Relaxed point defects in La3ReTaO10 (Cm)

Each is one defect in a periodic cell, named by the atoms that it adds and removes. Nearby atoms may have rearranged, and its site needn't be the most stable one. Unless it was free, the lattice is the bulk crystal's, which may come from another functional.

One O vacancy (La18O59Re6Ta6), relaxed in r2SCAN:
89
Lattice="6.8603 3.9305 -6.7842 4.9044 7.861 6.8367 22.5465 3.9305 -6.7144" pbc="T T T"
O 27.839 7.814 -11.479
O 25.307 7.882 -10.251
La 19.94 6.057 -10.237
La 27.919 9.86 -10.078
O 22.573 7.857 -9.954
O 20.142 7.944 -8.715
O 18.209 5.76 -8.273
O 22.014 6.006 -8.248
Re 21.963 7.843 -8.139
O 26.131 9.954 -7.978
O 23.823 7.756 -7.274
O 28 11.758 -7.257
La 14.743 4.111 -6.813
La 6.91 3.875 -6.589
La 18.725 7.846 -6.591
O 17.34 3.884 -6.329
O 21.23 7.838 -6.286
O 9.352 3.908 -6.191
O 25.105 11.759 -6.091
Ta 11.331 3.893 -5.672
Ta 27.063 11.741 -5.565
Ta 23.064 7.787 -5.417
Ta 15.263 7.87 -5.43
Ta 19.161 3.909 -5.294
O 11.262 5.838 -5.318
O 15.187 5.906 -5.221
O 19.1 9.8 -5.197
O 19.05 5.867 -5.141
O 22.924 5.867 -5.137
O 23.008 9.745 -5.103
O 13.222 3.927 -4.99
O 30.794 13.751 -5.038
O 24.934 7.771 -4.832
O 17.089 7.869 -4.812
O 26.832 10.055 -4.714
O 28.856 11.734 -4.697
O 26.837 13.38 -4.627
O 10.816 3.906 -3.627
O 14.592 7.822 -3.565
La 9.334 2.029 -3.468
La 9.395 5.786 -3.462
La 13.169 5.888 -3.528
O 22.434 7.829 -3.524
La 17.103 5.906 -3.365
La 24.887 9.649 -3.32
La 17.124 9.824 -3.334
La 21.051 9.75 -3.299
O 7.953 3.937 -3.173
O 11.79 7.788 -3.182
La 28.932 13.691 -3.248
O 19.634 7.844 -3.073
O 23.978 11.786 -3.025
O 21.242 11.822 -1.958
O 5.444 3.858 -1.943
O 9.325 7.749 -1.911
O 17.249 7.864 -1.831
O 11.191 9.658 -1.554
O 7.401 2.071 -1.526
O 7.346 5.734 -1.481
O 23.076 9.955 -1.486
O 3.42 1.777 -1.432
O 15.326 5.735 -1.378
O 11.29 5.995 -1.447
Re 7.267 3.939 -1.341
Re 11.167 7.814 -1.319
O 15.208 9.912 -1.326
Re 23.063 11.79 -1.261
Re 19.073 7.845 -1.168
O 19.314 9.657 -1.174
Re 15.089 11.712 -1.202
O 17.095 11.781 -0.641
O 9.1 3.903 -0.526
O 12.987 7.892 -0.498
O 24.803 11.751 -0.344
La 3.89 3.747 0.005
La 15.845 7.782 0.232
La 7.906 7.86 0.218
O 6.521 3.897 0.473
O 10.475 7.856 0.513
Ta 12.353 7.813 1.395
O 8.293 5.866 1.587
O 16.166 9.832 1.577
O 12.195 9.756 1.695
O 14.178 7.83 1.996
O 11.673 7.747 3.277
La 6.37 5.85 3.444
La 10.291 9.676 3.479
O 8.838 7.788 3.667
O 6.356 7.799 4.953
